Relaxed surfaces of Ti2SeS3 (C2/m)

Miller indices refer to the conventional cell with roughly a = 11.9 Å, b = 6.9 Å, c = 8.3 Å, beta = 135.8°. A slab's termination, or an adsorbate's site, needn't be the most stable one. Unless it was free, the lattice is the bulk crystal's, which may come from another functional.

A (001) slab (12 S, 4 Se and 8 Ti atoms), relaxed in r2SCAN+rVV10:
24
Lattice="6.8798 0 0 -3.4392 5.9584 0 0 0 23.7246" pbc="T T F"
Se 5.162 0.992 7.324
S 1.725 0.991 7.532
S 0.003 3.971 7.535
S 3.445 3.969 7.532
Ti 0 0 8.915
Ti 3.446 0 8.923
Ti -1.716 2.974 8.923
Ti 1.726 2.976 8.917
S -0.003 1.977 10.307
S 3.451 1.98 10.314
S 1.727 4.972 10.307
Se -1.72 4.966 10.493
Se 0.053 3.942 13.232
S 1.774 0.972 13.418
S 5.201 0.97 13.411
S 3.486 3.936 13.418
Ti -1.674 2.95 14.802
Ti 1.771 2.95 14.809
Ti -3.393 5.932 14.808
Ti 0.049 5.934 14.802
S 0.047 1.959 16.193
S -1.67 4.937 16.189
S 1.767 4.939 16.193
Se 3.49 1.958 16.4
